Relaxed structures from a DFT study of P at the Σ3 (111)[1-10] symmetric tilt grain boundary in fcc Rh

They can include metastable forms and reference structures, such as a clean host or a free molecule. Learned potentials proposed many of the starting structures, and made any amorphous part.

A periodic cell (1 P and 143 Rh atoms), relaxed in r2SCAN with the first 12 atoms held:
144
Lattice="8.0623 4.6548 0 -8.0623 4.6548 0 0 0 26.3366" pbc="T T T"
Rh -0.672 1.163 0
Rh 2.016 1.164 0
Rh -4.703 3.491 0
Rh -2.016 3.491 0
Rh 0.672 3.491 0
Rh 3.359 3.491 0
Rh 6.047 3.491 0
Rh -3.359 5.818 0
Rh -0.672 5.818 0
Rh 2.016 5.818 0
Rh 4.703 5.818 0
Rh 0.672 8.146 0
Rh -3.359 2.714 2.2
Rh -0.673 2.714 2.2
Rh 2.015 2.715 2.2
Rh -7.39 5.041 2.201
Rh -4.705 5.041 2.201
Rh -2.016 5.042 2.201
Rh 0.673 5.041 2.202
Rh 3.358 5.041 2.2
Rh 6.046 5.043 2.202
Rh -3.359 7.369 2.201
Rh -0.673 7.369 2.201
Rh 2.015 7.37 2.201
Rh -2.018 1.943 4.397
Rh 0.67 1.938 4.388
Rh -6.053 4.262 4.397
Rh -3.362 4.265 4.385
Rh -0.672 4.264 4.385
Rh 2.018 4.262 4.397
Rh 4.702 4.266 4.385
Rh 7.388 4.266 4.385
Rh -4.706 6.591 4.385
Rh -2.018 6.592 4.388
Rh 0.671 6.591 4.385
Rh 3.358 6.592 4.388
Rh -0.672 1.157 6.585
Rh 2.017 1.165 6.585
Rh -4.7 3.489 6.585
Rh -2.018 3.489 6.586
Rh 0.666 3.489 6.586
Rh 3.358 3.488 6.586
Rh -3.358 5.818 6.581
Rh -0.676 5.817 6.58
Rh 2.012 5.819 6.585
Rh 4.699 5.812 6.586
Rh -2.017 8.14 6.581
Rh 0.67 8.143 6.585
Rh -3.359 2.71 8.786
Rh -0.676 2.71 8.784
Rh 2.014 2.715 8.786
Rh -7.387 5.041 8.784
Rh -4.703 5.039 8.774
Rh 0.672 5.041 8.777
Rh 3.356 5.039 8.785
Rh 6.049 5.04 8.775
Rh -2.013 5.055 8.783
Rh -3.343 7.359 8.783
Rh -0.678 7.362 8.78
Rh 2.018 7.372 8.783
Rh -2.028 1.934 10.969
Rh 0.661 1.937 10.971
Rh 4.716 4.236 10.958
Rh -6.052 4.267 10.966
Rh -3.34 4.292 10.958
Rh -0.689 4.286 10.956
Rh 2.008 4.26 10.97
Rh -4.675 6.593 10.959
Rh 0.642 6.593 10.954
Rh 3.351 6.59 10.97
Rh -0.686 8.889 10.955
P -2.129 6.588 11.218
Rh -0.688 5.819 13.133
Rh -2.024 8.14 13.146
Rh -0.685 1.158 13.165
Rh 2.005 1.157 13.167
Rh -4.714 3.488 13.166
Rh -2.024 3.476 13.169
Rh 0.662 3.489 13.166
Rh 3.34 3.492 13.172
Rh -3.379 5.808 13.164
Rh 2.003 5.811 13.165
Rh 4.695 5.813 13.167
Rh 0.671 8.145 13.165
Rh -2.022 1.933 15.371
Rh 0.664 1.936 15.367
Rh 3.352 1.941 15.372
Rh -6.052 4.265 15.372
Rh -3.362 4.26 15.372
Rh -0.682 4.264 15.365
Rh 2.006 4.265 15.371
Rh 4.694 4.261 15.368
Rh -2.021 6.591 15.37
Rh 0.662 6.593 15.364
Rh 3.352 6.591 15.366
Rh -0.676 8.915 15.367
Rh 0.665 0.385 17.555
Rh -3.367 2.711 17.556
Rh -0.678 2.712 17.554
Rh 2.008 2.712 17.556
Rh 4.696 2.712 17.555
Rh -4.71 5.039 17.555
Rh -2.022 5.039 17.555
Rh 0.664 5.04 17.554
Rh 3.353 5.04 17.555
Rh 6.04 5.038 17.555
Rh -0.679 7.366 17.553
Rh 2.008 7.366 17.554
Rh -0.677 1.162 19.751
Rh 2.009 1.161 19.751
Rh -4.709 3.488 19.751
Rh -2.021 3.489 19.752
Rh 0.667 3.488 19.751
Rh 3.354 3.488 19.752
Rh 6.042 3.488 19.752
Rh -3.365 5.816 19.752
Rh -0.677 5.816 19.752
Rh 2.011 5.815 19.751
Rh 4.697 5.816 19.751
Rh 0.666 8.143 19.752
Rh -2.019 1.937 21.948
Rh 0.669 1.938 21.947
Rh 3.356 1.938 21.948
Rh -6.05 4.265 21.948
Rh -3.362 4.265 21.948
Rh -0.675 4.265 21.949
Rh 2.012 4.265 21.947
Rh 4.7 4.265 21.949
Rh 7.388 4.265 21.948
Rh -2.019 6.592 21.949
Rh 0.669 6.593 21.948
Rh 3.356 6.592 21.947
Rh 0.669 0.386 24.136
Rh -3.362 2.714 24.136
Rh -0.674 2.714 24.135
Rh 2.013 2.714 24.136
Rh 4.701 2.713 24.137
Rh -4.706 5.041 24.136
Rh -2.018 5.042 24.136
Rh 0.669 5.041 24.136
Rh 3.357 5.041 24.135
Rh 6.044 5.041 24.136
Rh -0.674 7.369 24.136
Rh 2.013 7.369 24.136

A periodic cell (1 P and 143 Rh atoms), relaxed in r2SCAN with the first 12 atoms held:
144
Lattice="8.0623 4.6548 0 -8.0623 4.6548 0 0 0 26.3366" pbc="T T T"
Rh -0.672 1.163 0
Rh 2.016 1.164 0
Rh -4.703 3.491 0
Rh -2.016 3.491 0
Rh 0.672 3.491 0
Rh 3.359 3.491 0
Rh 6.047 3.491 0
Rh -3.359 5.818 0
Rh -0.672 5.818 0
Rh 2.016 5.818 0
Rh 4.703 5.818 0
Rh 0.672 8.146 0
Rh -3.359 2.715 2.202
Rh -0.671 2.714 2.202
Rh 2.016 2.715 2.201
Rh -7.39 5.041 2.202
Rh -4.702 5.042 2.2
Rh -2.015 5.042 2.201
Rh 0.672 5.042 2.202
Rh 3.36 5.042 2.202
Rh 6.047 5.042 2.202
Rh -3.359 7.369 2.2
Rh -0.672 7.369 2.202
Rh 2.015 7.369 2.202
Rh -2.016 1.938 4.39
Rh 0.672 1.938 4.389
Rh -6.048 4.265 4.392
Rh -3.359 4.266 4.39
Rh -0.67 4.264 4.392
Rh 2.016 4.265 4.389
Rh 4.702 4.267 4.391
Rh -4.702 6.592 4.39
Rh -2.016 6.592 4.39
Rh 0.672 6.593 4.39
Rh 3.36 6.593 4.389
Rh -0.672 8.92 4.39
Rh -0.672 1.163 6.585
Rh -4.703 3.491 6.585
Rh -2.015 3.49 6.586
Rh 0.675 3.488 6.592
Rh 3.36 3.489 6.585
Rh -6.046 5.816 6.586
Rh -3.359 5.817 6.592
Rh -0.672 5.816 6.585
Rh 2.016 5.817 6.585
Rh 4.703 5.822 6.593
Rh -2.017 8.144 6.585
Rh 0.669 8.143 6.592
Rh 0.674 0.389 8.783
Rh -3.359 2.713 8.782
Rh -0.673 2.712 8.783
Rh 2.015 2.714 8.781
Rh -4.701 5.043 8.788
Rh -2.015 5.042 8.787
Rh 0.672 5.044 8.783
Rh 3.358 5.038 8.782
Rh 6.05 5.038 8.782
Rh -3.358 7.366 8.787
Rh -0.67 7.369 8.78
Rh 2.019 7.367 8.783
Rh -2.018 1.934 10.971
Rh 0.675 1.939 10.973
Rh -6.047 4.259 10.966
Rh -3.358 4.268 10.991
Rh -0.67 4.259 10.965
Rh 2.014 4.263 10.971
Rh 4.704 4.269 10.959
Rh -4.686 6.578 10.994
Rh -2.028 6.579 10.99
Rh 0.67 6.594 10.973
Rh 3.363 6.589 10.971
Rh -0.67 8.918 10.971
Rh -0.674 1.17 13.169
Rh -4.701 3.508 13.164
Rh -2.018 3.505 13.164
Rh 0.681 3.495 13.168
Rh 3.374 3.475 13.166
Rh -6.025 5.798 13.166
Rh -0.697 5.798 13.165
Rh 2.013 5.827 13.169
Rh 4.7 5.822 13.168
Rh -2.036 8.124 13.165
Rh 0.66 8.151 13.168
P -3.375 6.003 13.262
Rh -3.359 4.274 15.335
Rh -4.695 6.585 15.346
Rh -2.026 6.584 15.344
Rh -2.019 1.939 15.366
Rh 0.675 1.942 15.365
Rh -6.051 4.26 15.369
Rh -0.668 4.26 15.368
Rh 2.013 4.267 15.368
Rh 4.703 4.277 15.376
Rh 0.668 6.597 15.365
Rh 3.363 6.594 15.366
Rh -0.671 8.921 15.367
Rh -4.703 5.046 17.548
Rh -2.018 5.046 17.548
Rh 0.673 0.392 17.553
Rh -3.36 2.715 17.556
Rh -0.675 2.716 17.553
Rh 2.009 2.72 17.564
Rh 4.702 2.715 17.551
Rh 0.669 5.047 17.554
Rh 3.357 5.041 17.555
Rh 6.048 5.041 17.555
Rh -0.669 7.374 17.562
Rh 2.017 7.37 17.554
Rh 0.672 3.492 19.749
Rh -3.36 5.819 19.744
Rh 4.702 5.824 19.745
Rh 0.67 8.146 19.748
Rh -0.673 1.165 19.752
Rh 2.016 1.164 19.751
Rh -4.703 3.493 19.75
Rh -2.017 3.493 19.75
Rh 3.359 3.492 19.751
Rh 6.045 3.492 19.751
Rh -0.673 5.819 19.751
Rh 2.014 5.82 19.752
Rh -2.016 1.941 21.948
Rh 0.672 1.941 21.948
Rh 3.36 1.94 21.947
Rh -6.048 4.267 21.944
Rh -3.36 4.269 21.947
Rh -0.67 4.266 21.945
Rh 2.016 4.268 21.948
Rh 4.703 4.269 21.945
Rh 7.39 4.267 21.948
Rh -2.017 6.595 21.946
Rh 0.671 6.596 21.948
Rh 3.36 6.595 21.947
Rh 0.671 0.388 24.135
Rh -3.36 2.715 24.135
Rh -0.672 2.715 24.135
Rh 2.015 2.715 24.135
Rh 4.703 2.715 24.136
Rh -4.703 5.043 24.136
Rh -2.016 5.043 24.136
Rh 0.671 5.043 24.135
Rh 3.359 5.043 24.135
Rh 6.046 5.043 24.135
Rh -0.673 7.37 24.135
Rh 2.014 7.37 24.135

A periodic cell (1 P and 144 Rh atoms), relaxed in r2SCAN with the first 12 atoms held:
145
Lattice="8.0623 4.6548 0 -8.0623 4.6548 0 0 0 26.3366" pbc="T T T"
Rh -0.672 1.163 0
Rh 2.016 1.164 0
Rh -4.703 3.491 0
Rh -2.016 3.491 0
Rh 0.672 3.491 0
Rh 3.359 3.491 0
Rh 6.047 3.491 0
Rh -3.359 5.818 0
Rh -0.672 5.818 0
Rh 2.016 5.818 0
Rh 4.703 5.818 0
Rh 0.672 8.146 0
Rh 0.671 0.388 2.19
Rh -3.363 2.715 2.188
Rh -0.675 2.716 2.189
Rh 2.015 2.714 2.19
Rh 4.704 2.716 2.189
Rh -4.704 5.042 2.19
Rh -2.018 5.044 2.188
Rh 0.67 5.04 2.188
Rh 3.359 5.04 2.188
Rh 6.047 5.044 2.188
Rh -0.671 7.37 2.188
Rh 2.014 7.367 2.189
Rh -2.023 1.94 4.367
Rh 0.666 1.94 4.362
Rh 3.36 1.94 4.362
Rh -6.049 4.262 4.362
Rh -3.359 4.263 4.365
Rh -0.679 4.269 4.367
Rh 2.012 4.269 4.365
Rh 4.704 4.268 4.367
Rh 7.385 4.263 4.365
Rh -2.014 6.595 4.367
Rh 0.669 6.587 4.367
Rh 3.357 6.587 4.367
Rh -0.695 1.181 6.533
Rh 2.012 1.162 6.528
Rh -4.714 3.462 6.534
Rh 0.641 3.496 6.534
Rh 3.383 3.496 6.534
Rh -3.344 5.836 6.534
Rh 0.675 8.117 6.533
Rh -2.026 3.493 6.571
Rh 6.05 3.493 6.571
Rh -0.676 5.817 6.562
Rh 2.012 5.809 6.571
Rh 4.7 5.816 6.562
Rh 0.505 0.292 8.632
Rh 2.012 2.902 8.634
Rh -4.543 4.946 8.633
Rh -3.354 2.682 8.786
Rh -0.696 2.725 8.775
Rh 4.72 2.725 8.775
Rh -1.988 5.048 8.786
Rh 6.011 5.048 8.787
Rh 0.646 5.064 8.786
Rh 3.378 5.064 8.786
Rh -0.685 7.336 8.787
Rh 2.012 7.344 8.775
P 2.01 1.161 9.898
Rh -2.053 1.929 10.99
Rh -3.345 4.253 11.005
Rh -0.687 4.296 10.99
Rh 2.011 4.287 11.005
Rh 4.709 4.297 10.99
Rh 7.367 4.253 11.004
Rh -1.987 6.584 10.99
Rh 0.644 6.567 10.99
Rh 3.377 6.566 10.99
Rh 0.501 2.034 11.155
Rh 3.52 2.032 11.155
Rh -6.05 4.072 11.155
Rh -2.014 3.485 13.212
Rh 6.034 3.484 13.212
Rh -0.678 5.816 13.219
Rh 2.01 5.823 13.212
Rh 4.698 5.815 13.219
Rh -0.702 1.141 13.256
Rh 2.01 1.16 13.259
Rh -4.679 3.477 13.257
Rh 0.672 3.519 13.257
Rh 3.349 3.519 13.256
Rh -3.34 5.796 13.256
Rh 0.637 8.131 13.256
Rh -2.021 1.938 15.421
Rh 0.666 1.939 15.424
Rh 3.359 1.939 15.424
Rh -6.05 4.262 15.424
Rh -3.358 4.262 15.433
Rh -0.676 4.267 15.421
Rh 2.012 4.271 15.433
Rh 4.701 4.267 15.421
Rh 7.382 4.262 15.432
Rh -2.016 6.592 15.421
Rh 0.667 6.591 15.421
Rh 3.357 6.59 15.421
Rh 0.667 0.385 17.6
Rh -3.362 2.711 17.603
Rh -0.677 2.714 17.6
Rh 2.012 2.715 17.6
Rh 4.701 2.714 17.6
Rh -4.705 5.04 17.6
Rh -2.017 5.041 17.603
Rh 0.666 5.042 17.603
Rh 3.358 5.043 17.603
Rh 6.041 5.041 17.603
Rh -0.676 7.366 17.603
Rh 2.012 7.367 17.6
Rh -0.674 1.163 19.787
Rh 2.013 1.162 19.784
Rh -4.706 3.49 19.787
Rh -2.019 3.49 19.787
Rh 0.669 3.489 19.787
Rh 3.357 3.489 19.787
Rh 6.045 3.49 19.787
Rh -3.362 5.817 19.787
Rh -0.675 5.817 19.789
Rh 2.013 5.816 19.787
Rh 4.7 5.817 19.789
Rh 0.67 8.145 19.787
Rh -2.017 1.939 21.972
Rh 0.671 1.939 21.971
Rh 3.358 1.939 21.971
Rh -6.048 4.266 21.971
Rh -3.361 4.266 21.972
Rh -0.673 4.266 21.972
Rh 2.014 4.266 21.972
Rh 4.702 4.266 21.972
Rh 7.389 4.266 21.972
Rh -2.017 6.593 21.972
Rh 0.671 6.593 21.972
Rh 3.358 6.594 21.972
Rh 0.671 0.388 24.149
Rh -3.361 2.715 24.148
Rh -0.673 2.715 24.149
Rh 2.014 2.714 24.148
Rh 4.702 2.715 24.148
Rh -4.705 5.042 24.148
Rh -2.017 5.042 24.148
Rh 0.67 5.042 24.148
Rh 3.358 5.042 24.148
Rh 6.046 5.042 24.149
Rh -0.673 7.37 24.149
Rh 2.014 7.369 24.149

A periodic cell (1 P and 144 Rh atoms), relaxed in r2SCAN with the first 12 atoms held:
145
Lattice="8.0623 4.6548 0 -8.0623 4.6548 0 0 0 26.3366" pbc="T T T"
Rh -0.672 1.163 0
Rh 2.016 1.164 0
Rh -4.703 3.491 0
Rh -2.016 3.491 0
Rh 0.672 3.491 0
Rh 3.359 3.491 0
Rh 6.047 3.491 0
Rh -3.359 5.818 0
Rh -0.672 5.818 0
Rh 2.016 5.818 0
Rh 4.703 5.818 0
Rh 0.672 8.146 0
Rh 0.67 0.387 2.188
Rh -3.362 2.714 2.188
Rh -0.674 2.713 2.186
Rh 2.014 2.713 2.186
Rh 4.702 2.714 2.188
Rh -4.706 5.042 2.186
Rh -2.017 5.041 2.187
Rh 0.67 5.04 2.188
Rh 3.358 5.041 2.187
Rh 6.046 5.042 2.186
Rh -0.672 7.369 2.186
Rh 2.013 7.369 2.186
Rh -2.021 1.938 4.364
Rh 0.668 1.937 4.365
Rh 3.358 1.938 4.363
Rh -6.051 4.265 4.365
Rh -3.364 4.266 4.361
Rh -0.677 4.262 4.362
Rh 2.013 4.262 4.361
Rh 4.701 4.267 4.362
Rh 7.387 4.264 4.365
Rh -2.016 6.592 4.362
Rh 0.668 6.589 4.364
Rh 3.353 6.591 4.362
Rh -0.68 1.162 6.545
Rh 2.015 1.162 6.544
Rh -4.705 3.485 6.545
Rh -2.026 3.491 6.549
Rh 0.666 3.491 6.546
Rh 3.359 3.491 6.548
Rh 6.039 3.486 6.546
Rh -3.359 5.817 6.548
Rh -0.678 5.808 6.549
Rh 2.011 5.808 6.549
Rh 4.692 5.817 6.549
Rh 0.667 8.139 6.545
Rh 0.667 0.384 8.713
Rh -0.709 2.719 8.71
Rh 2.042 2.719 8.711
Rh -2.021 5.039 8.745
Rh 3.354 5.038 8.745
Rh -4.686 5.062 8.711
Rh 6.018 5.061 8.712
Rh -0.669 7.335 8.712
Rh 2.001 7.334 8.71
Rh -3.374 2.716 8.753
Rh 4.707 2.716 8.753
Rh 0.666 5.028 8.753
Rh 0.664 2.144 10.794
Rh -5.872 4.156 10.794
Rh -0.858 8.813 10.798
Rh -2.039 1.944 10.954
Rh 3.368 1.943 10.954
Rh -3.327 4.269 10.964
Rh -0.706 4.293 10.963
Rh 2.034 4.292 10.964
Rh 4.657 4.269 10.963
Rh -2.036 6.552 10.963
Rh 0.665 6.57 10.954
Rh 3.366 6.551 10.963
P -7.394 5.04 12.015
Rh -4.691 3.473 13.187
Rh -2.034 3.501 13.194
Rh 0.663 3.509 13.187
Rh 3.361 3.503 13.194
Rh -3.347 5.812 13.194
Rh -0.691 5.795 13.193
Rh 2.016 5.796 13.194
Rh 4.674 5.812 13.193
Rh -2.046 8.127 13.188
Rh -0.82 1.236 13.318
Rh -5.915 5.893 13.321
Rh 0.661 7.98 13.318
Rh 0.667 1.943 15.441
Rh -6.045 4.259 15.441
Rh -3.371 4.271 15.407
Rh -0.681 4.253 15.406
Rh 2.014 4.253 15.407
Rh 4.704 4.27 15.407
Rh -2.011 6.592 15.407
Rh 3.344 6.591 15.406
Rh -0.685 8.913 15.443
Rh -2.059 1.957 15.48
Rh 0.666 6.547 15.48
Rh -4.671 6.612 15.481
Rh -3.379 2.719 17.616
Rh -0.68 2.713 17.606
Rh 2.013 2.713 17.607
Rh -7.396 5.039 17.604
Rh -4.706 5.04 17.607
Rh -2.021 5.038 17.594
Rh 0.666 5.022 17.617
Rh 3.353 5.038 17.594
Rh 6.038 5.04 17.607
Rh -3.35 7.374 17.616
Rh -0.678 7.362 17.607
Rh 2.01 7.362 17.606
Rh -0.677 1.161 19.789
Rh 2.011 1.16 19.789
Rh -4.709 3.488 19.789
Rh -2.022 3.489 19.791
Rh 0.667 3.486 19.789
Rh 3.357 3.489 19.791
Rh 6.043 3.488 19.789
Rh -3.361 5.816 19.791
Rh -0.677 5.812 19.791
Rh 2.012 5.813 19.791
Rh 4.696 5.816 19.791
Rh 0.667 8.142 19.789
Rh -2.019 1.938 21.974
Rh 0.669 1.936 21.973
Rh 3.357 1.938 21.974
Rh -6.051 4.265 21.973
Rh -3.362 4.266 21.974
Rh -0.675 4.263 21.975
Rh 2.013 4.264 21.974
Rh 4.701 4.266 21.974
Rh 7.389 4.266 21.973
Rh -2.017 6.592 21.975
Rh 0.669 6.591 21.974
Rh 3.355 6.592 21.974
Rh -0.674 2.713 24.149
Rh 2.013 2.713 24.148
Rh -4.705 5.041 24.148
Rh 6.045 5.041 24.149
Rh -0.674 7.368 24.149
Rh 2.013 7.368 24.149
Rh 0.67 0.386 24.153
Rh -3.362 2.714 24.15
Rh 4.702 2.714 24.151
Rh -2.018 5.041 24.15
Rh 0.67 5.041 24.15
Rh 3.357 5.041 24.15

A slab (1 P and 144 Rh atoms, net moment 3 μB), relaxed in r2SCAN with the first 12 atoms held:
145
Lattice="8.0623 4.6548 0 -8.0623 4.6548 0 0 0 37.06" pbc="T T F"
Rh -0.671 1.163 19.633
Rh -4.702 3.491 19.633
Rh -2.015 3.491 19.633
Rh 0.672 3.491 19.633
Rh 3.36 3.491 19.633
Rh 6.047 3.491 19.633
Rh -6.046 5.818 19.633
Rh -3.359 5.818 19.633
Rh -0.671 5.818 19.633
Rh 2.016 5.818 19.633
Rh 4.704 5.818 19.633
Rh 0.672 8.146 19.633
P 0.667 6.59 4.913
Rh -0.746 5.775 6.432
Rh 2.08 5.774 6.432
Rh 0.666 8.222 6.432
Rh -0.687 1.167 6.506
Rh 2.02 1.167 6.505
Rh -4.685 3.501 6.513
Rh -2.023 3.476 6.505
Rh 0.667 3.459 6.513
Rh 3.355 3.476 6.506
Rh 6.017 3.502 6.513
Rh -3.375 5.819 6.505
Rh 4.709 5.819 6.505
Rh -2.019 1.938 8.661
Rh 0.67 1.934 8.663
Rh -6.047 4.253 8.66
Rh -3.359 4.267 8.664
Rh -0.663 4.269 8.66
Rh 2.003 4.269 8.662
Rh 4.698 4.267 8.663
Rh -4.705 6.592 8.661
Rh -2.009 6.6 8.66
Rh 0.669 6.592 8.673
Rh 3.348 6.6 8.66
Rh -0.676 8.909 8.661
Rh -3.356 2.716 10.845
Rh -0.675 2.706 10.845
Rh 2.014 2.706 10.845
Rh 4.694 2.716 10.845
Rh -7.393 5.039 10.834
Rh -4.7 5.045 10.845
Rh -2.017 5.041 10.834
Rh 0.669 5.036 10.84
Rh 3.355 5.042 10.835
Rh 6.038 5.045 10.844
Rh -0.679 7.37 10.84
Rh 2.017 7.37 10.84
Rh -0.674 1.162 13.043
Rh 2.013 1.162 13.044
Rh -4.709 3.487 13.046
Rh -2.019 3.489 13.044
Rh 0.669 3.493 13.046
Rh 3.357 3.489 13.043
Rh -3.362 5.816 13.044
Rh -0.673 5.817 13.046
Rh 2.012 5.817 13.046
Rh 4.7 5.816 13.044
Rh -2.015 8.142 13.046
Rh 0.669 8.142 13.046
Rh -2.017 1.938 15.243
Rh 0.67 1.939 15.242
Rh 3.358 1.938 15.243
Rh -6.048 4.266 15.241
Rh -3.361 4.265 15.242
Rh -0.674 4.265 15.241
Rh 2.015 4.265 15.241
Rh 4.702 4.265 15.242
Rh 7.389 4.266 15.241
Rh -2.017 6.592 15.241
Rh 0.67 6.593 15.245
Rh 3.358 6.592 15.241
Rh -3.36 2.714 17.431
Rh -0.672 2.715 17.431
Rh 2.015 2.715 17.431
Rh 4.703 2.714 17.431
Rh -7.391 5.041 17.431
Rh -4.704 5.042 17.43
Rh -2.015 5.042 17.431
Rh 0.672 5.043 17.432
Rh 3.358 5.042 17.431
Rh 6.047 5.042 17.43
Rh -0.672 7.369 17.432
Rh 2.015 7.369 17.433
Rh 0.672 0.387 21.835
Rh -3.359 2.715 21.835
Rh -0.672 2.714 21.835
Rh 2.015 2.714 21.835
Rh 4.702 2.715 21.835
Rh -4.703 5.042 21.835
Rh -2.016 5.042 21.835
Rh 0.672 5.042 21.835
Rh 3.359 5.042 21.835
Rh 6.046 5.042 21.836
Rh -0.672 7.37 21.835
Rh 2.015 7.369 21.835
Rh -2.017 1.938 24.024
Rh 0.671 1.939 24.024
Rh 3.358 1.938 24.024
Rh -6.048 4.266 24.024
Rh -3.36 4.266 24.024
Rh -0.673 4.266 24.024
Rh 2.015 4.266 24.024
Rh 4.702 4.266 24.024
Rh 7.39 4.266 24.024
Rh -2.016 6.593 24.024
Rh 0.671 6.593 24.024
Rh 3.358 6.593 24.024
Rh -0.674 1.162 26.23
Rh 2.013 1.162 26.23
Rh -4.705 3.489 26.23
Rh -2.018 3.489 26.23
Rh 0.67 3.489 26.23
Rh 3.357 3.489 26.23
Rh 6.045 3.489 26.23
Rh -3.362 5.817 26.23
Rh -0.674 5.817 26.23
Rh 2.013 5.817 26.23
Rh 4.701 5.817 26.23
Rh 0.669 8.144 26.23
Rh 0.67 0.387 28.409
Rh -3.361 2.714 28.409
Rh -0.673 2.714 28.409
Rh 2.014 2.714 28.409
Rh 4.702 2.714 28.409
Rh -4.704 5.041 28.409
Rh -2.017 5.041 28.409
Rh 0.67 5.041 28.409
Rh 3.358 5.041 28.409
Rh 6.045 5.041 28.409
Rh -0.673 7.369 28.409
Rh 2.014 7.369 28.409
Rh -2.02 1.937 30.562
Rh 0.668 1.937 30.562
Rh 3.355 1.937 30.562
Rh -6.051 4.264 30.562
Rh -3.363 4.264 30.562
Rh -0.676 4.264 30.562
Rh 2.012 4.264 30.562
Rh 4.699 4.264 30.562
Rh 7.387 4.264 30.562
Rh -2.019 6.592 30.562
Rh 0.668 6.591 30.562
Rh 3.355 6.592 30.562

A slab (1 P and 144 Rh atoms, net moment 2.8 μB), relaxed in r2SCAN with the first 12 atoms held:
145
Lattice="8.0623 4.6548 0 -8.0623 4.6548 0 0 0 37.06" pbc="T T F"
Rh -0.671 1.163 19.633
Rh -4.702 3.491 19.633
Rh -2.015 3.491 19.633
Rh 0.672 3.491 19.633
Rh 3.36 3.491 19.633
Rh 6.047 3.491 19.633
Rh -6.046 5.818 19.633
Rh -3.359 5.818 19.633
Rh -0.671 5.818 19.633
Rh 2.016 5.818 19.633
Rh 4.704 5.818 19.633
Rh 0.672 8.146 19.633
P 3.348 5.037 4.833
Rh 3.351 3.453 6.412
Rh 1.978 5.831 6.412
Rh 4.721 5.829 6.412
Rh -0.686 1.157 6.519
Rh 2.008 1.164 6.519
Rh -4.712 3.528 6.507
Rh -2.029 3.483 6.519
Rh 0.626 3.465 6.506
Rh -3.369 5.818 6.52
Rh -0.675 5.812 6.519
Rh -1.988 8.12 6.507
Rh 0.667 8.138 6.52
Rh -2.015 1.94 8.686
Rh 0.667 1.941 8.664
Rh -6.049 4.261 8.664
Rh -3.368 4.261 8.664
Rh -0.673 4.263 8.664
Rh 2.015 4.267 8.652
Rh 4.692 4.267 8.651
Rh 7.381 4.263 8.664
Rh -4.709 6.582 8.687
Rh -2.023 6.596 8.664
Rh 0.658 6.595 8.687
Rh 3.353 6.585 8.651
Rh 0.666 0.385 10.842
Rh -3.362 2.712 10.839
Rh 2.012 2.709 10.839
Rh -2.022 5.04 10.842
Rh 0.664 5.043 10.839
Rh 3.353 5.04 10.826
Rh 6.042 5.043 10.839
Rh -3.367 7.364 10.838
Rh 2.006 7.367 10.838
Rh -0.666 2.719 10.86
Rh -4.709 5.025 10.86
Rh -0.69 7.374 10.86
Rh -0.679 1.159 13.049
Rh 2.01 1.164 13.049
Rh -4.708 3.491 13.045
Rh -2.023 3.487 13.049
Rh 0.665 3.487 13.045
Rh 3.354 3.491 13.043
Rh -3.364 5.818 13.049
Rh -0.675 5.814 13.049
Rh 2.013 5.815 13.043
Rh 4.696 5.815 13.043
Rh -2.019 8.142 13.045
Rh 0.669 8.142 13.049
Rh -2.02 1.937 15.245
Rh 0.668 1.938 15.245
Rh 3.356 1.939 15.245
Rh -6.049 4.265 15.244
Rh -3.363 4.265 15.245
Rh -0.675 4.264 15.245
Rh 2.013 4.265 15.24
Rh 4.7 4.265 15.24
Rh 7.387 4.264 15.245
Rh -2.018 6.593 15.245
Rh 0.669 6.592 15.245
Rh 3.356 6.592 15.24
Rh 0.671 0.387 17.431
Rh -3.361 2.713 17.431
Rh -0.673 2.714 17.433
Rh 2.015 2.715 17.431
Rh 4.701 2.715 17.431
Rh -4.704 5.042 17.433
Rh -2.017 5.042 17.431
Rh 0.671 5.042 17.431
Rh 3.358 5.042 17.435
Rh 6.045 5.042 17.431
Rh -0.673 7.369 17.433
Rh 2.015 7.368 17.432
Rh 0.672 0.387 21.835
Rh -3.359 2.715 21.835
Rh -0.672 2.715 21.835
Rh 2.016 2.714 21.835
Rh -4.703 5.042 21.835
Rh -2.015 5.042 21.835
Rh 0.672 5.042 21.835
Rh 3.359 5.042 21.835
Rh 6.047 5.042 21.835
Rh -3.359 7.369 21.835
Rh -0.672 7.369 21.835
Rh 2.015 7.37 21.835
Rh -2.016 1.938 24.024
Rh 0.671 1.938 24.023
Rh -6.047 4.266 24.023
Rh -3.36 4.266 24.023
Rh -0.672 4.266 24.023
Rh 2.015 4.265 24.023
Rh 4.702 4.266 24.023
Rh -4.704 6.593 24.024
Rh -2.016 6.593 24.023
Rh 0.671 6.593 24.024
Rh 3.359 6.593 24.023
Rh -0.672 8.92 24.023
Rh -0.674 1.161 26.23
Rh -4.705 3.489 26.23
Rh -2.017 3.489 26.23
Rh 0.67 3.489 26.23
Rh 3.357 3.489 26.23
Rh -6.049 5.816 26.23
Rh -3.361 5.816 26.23
Rh -0.674 5.816 26.23
Rh 2.014 5.816 26.23
Rh 4.701 5.816 26.23
Rh -2.017 8.143 26.23
Rh 0.67 8.144 26.23
Rh -3.36 2.713 28.408
Rh -0.673 2.713 28.408
Rh 2.015 2.713 28.408
Rh -7.391 5.041 28.408
Rh -4.704 5.041 28.408
Rh -2.016 5.041 28.408
Rh 0.671 5.041 28.408
Rh 3.358 5.041 28.408
Rh 6.046 5.041 28.408
Rh -3.36 7.368 28.408
Rh -0.673 7.368 28.408
Rh 2.015 7.368 28.408
Rh -2.019 1.936 30.561
Rh 0.668 1.936 30.561
Rh -6.05 4.264 30.561
Rh -3.363 4.264 30.561
Rh -0.675 4.264 30.561
Rh 2.012 4.264 30.561
Rh 4.7 4.264 30.561
Rh -4.706 6.591 30.561
Rh -2.019 6.591 30.561
Rh 0.669 6.591 30.561
Rh 3.356 6.591 30.561
Rh -0.675 8.918 30.561
